Relaxed surfaces of PtCo3Al4 (P4/mmm)

Miller indices refer to the conventional cell with roughly a = 5.8 Å, c = 2.9 Å. A slab's termination, or an adsorbate's site, needn't be the most stable one. Unless it was free, the lattice is the bulk crystal's, which may come from another functional.

A (201) slab (24 Al, 18 Co and 6 Pt atoms, net moment 2.6 μB), relaxed in r2SCAN:
48
Lattice="5.7179 0 0 0 8.2752 0 0 0 24.6479" pbc="T T F"
Al 1.488 6.343 7.094
Al 4.23 6.343 7.094
Co 0 0.088 7.223
Co 2.859 0.128 7.158
Al 1.444 2.138 7.163
Al 4.274 2.138 7.163
Pt 0 4.221 7.165
Co 2.859 4.231 7.235
Al 1.51 0.177 9.164
Al 4.208 0.177 9.164
Co 2.859 2.212 9.248
Al 1.476 4.228 9.239
Al 4.242 4.228 9.239
Co 0 2.177 9.27
Co 2.859 6.33 9.267
Pt 0 6.356 9.281
Al 1.503 2.261 11.246
Al 4.215 2.261 11.246
Co 2.859 0.146 11.29
Pt 0 0.152 11.303
Co 0 4.281 11.281
Co 2.859 4.284 11.283
Al 1.5 6.308 11.349
Al 4.218 6.308 11.349
Pt 0 2.218 13.345
Al 1.5 4.337 13.299
Al 4.218 4.337 13.299
Al 1.503 0.109 13.402
Al 4.215 0.109 13.402
Co 2.859 2.225 13.357
Co 0 6.364 13.367
Co 2.859 6.361 13.365
Co 0 0.194 15.378
Co 2.859 0.158 15.4
Pt 0 4.29 15.367
Co 2.859 4.315 15.381
Al 1.476 6.418 15.409
Al 4.242 6.418 15.409
Al 1.51 2.193 15.484
Al 4.208 2.193 15.484
Co 0 2.282 17.425
Co 2.859 6.415 17.413
Al 1.444 0.232 17.485
Al 4.274 0.232 17.485
Co 2.859 2.243 17.489
Pt 0 6.425 17.483
Al 1.488 4.302 17.554
Al 4.23 4.302 17.554

A (110) slab (12 Al, 9 Co and 3 Pt atoms, net moment 1.7 μB), relaxed in r2SCAN with the first 8 atoms held:
24
Lattice="2.9493 0 0 0 8.1473 0 0 0 24.4994" pbc="T T F"
Al 1.475 4.23 11.183
Co 0 2.189 11.273
Co 0 6.262 11.273
Al 1.475 0.147 11.364
Co 0 0.182 13.31
Al 1.475 2.129 13.316
Pt 0 4.256 13.31
Al 1.475 6.383 13.304
Al 1.475 0.123 7.002
Co 0 2.157 7.245
Al 1.475 4.194 7.232
Co 0 6.236 7.265
Al 1.475 2.258 9.224
Al 1.475 6.15 9.239
Pt 0 0.135 9.256
Co 0 4.197 9.257
Al 1.475 0.209 15.276
Co 0 2.258 15.315
Co 0 6.302 15.295
Al 1.475 4.268 15.459
Pt 0 0.213 17.337
Al 1.475 2.337 17.437
Co 0 4.3 17.359
Al 1.475 6.251 17.384

A (301) slab (28 Al, 21 Co and 7 Pt atoms, net moment 3.9 μB), relaxed in r2SCAN with the first 20 atoms held:
56
Lattice="5.7179 0 0 0 10.5816 0 0 0 25.0891" pbc="T T F"
Co 0 3.341 10.7
Co 2.859 3.341 10.7
Al 1.497 1.344 11.054
Al 4.221 1.344 11.054
Pt 0 9.864 11.508
Co 2.859 9.864 11.508
Al 1.497 7.803 11.963
Al 4.221 7.803 11.963
Co 0 5.807 12.317
Co 2.859 5.807 12.317
Al 1.497 3.811 12.672
Al 4.221 3.811 12.672
Pt 0 1.749 13.126
Co 2.859 1.749 13.126
Al 1.497 10.269 13.581
Al 4.221 10.269 13.581
Co 0 8.273 13.935
Co 2.859 8.273 13.935
Al 1.497 6.277 14.289
Al 4.221 6.277 14.289
Al 1.411 0.294 7.192
Al 4.307 0.294 7.192
Co 2.859 9 7.496
Co 0 8.974 7.561
Al 1.492 6.986 7.798
Al 4.226 6.986 7.798
Pt 0 4.941 8.277
Co 2.859 4.981 8.35
Al 1.443 2.918 8.677
Al 4.275 2.918 8.677
Co 2.859 0.947 9.034
Co 0 0.912 9.095
Al 1.512 9.453 9.457
Al 4.205 9.453 9.457
Pt 0 7.413 9.936
Co 2.859 7.394 9.934
Al 1.481 5.336 10.328
Al 4.237 5.336 10.328
Pt 0 4.206 14.71
Co 2.859 4.208 14.714
Al 1.507 2.144 15.216
Al 4.211 2.144 15.216
Co 2.859 0.133 15.52
Co 0 0.154 15.495
Al 1.46 8.703 15.894
Al 4.257 8.703 15.894
Co 2.859 6.703 16.343
Pt 0 6.628 16.403
Al 1.502 4.597 16.834
Al 4.216 4.597 16.834
Co 0 2.6 17.12
Co 2.859 2.565 17.178
Al 1.46 0.585 17.538
Al 4.258 0.585 17.538
Co 2.859 9.038 17.809
Pt 0 9.193 17.87

A (100) slab (16 Al, 12 Co and 4 Pt atoms, net moment 3.3 μB), relaxed in r2SCAN:
32
Lattice="5.7179 0 0 0 5.8986 0 0 0 25.8277" pbc="T T F"
Pt 0 0 7.234
Co 2.859 0 7.325
Al 1.41 1.507 8.599
Al 4.308 1.507 8.599
Al 1.41 4.392 8.599
Al 4.308 4.392 8.599
Co 2.859 0 9.976
Co 0 2.949 10.002
Co 2.859 2.949 9.95
Co 0 0 10.082
Al 1.506 1.47 11.399
Al 4.212 1.47 11.399
Al 1.506 4.428 11.399
Al 4.212 4.428 11.399
Pt 0 0 12.942
Co 2.859 0 12.926
Pt 0 2.949 12.885
Co 2.859 2.949 12.902
Al 1.506 1.479 14.429
Al 4.212 1.479 14.429
Al 1.506 4.42 14.429
Al 4.212 4.42 14.429
Co 0 2.949 15.745
Co 0 0 15.826
Co 2.859 0 15.877
Co 2.859 2.949 15.851
Al 1.41 1.443 17.229
Al 4.308 1.443 17.229
Al 1.41 4.456 17.229
Al 4.308 4.456 17.229
Co 2.859 2.949 18.503
Pt 0 2.949 18.593
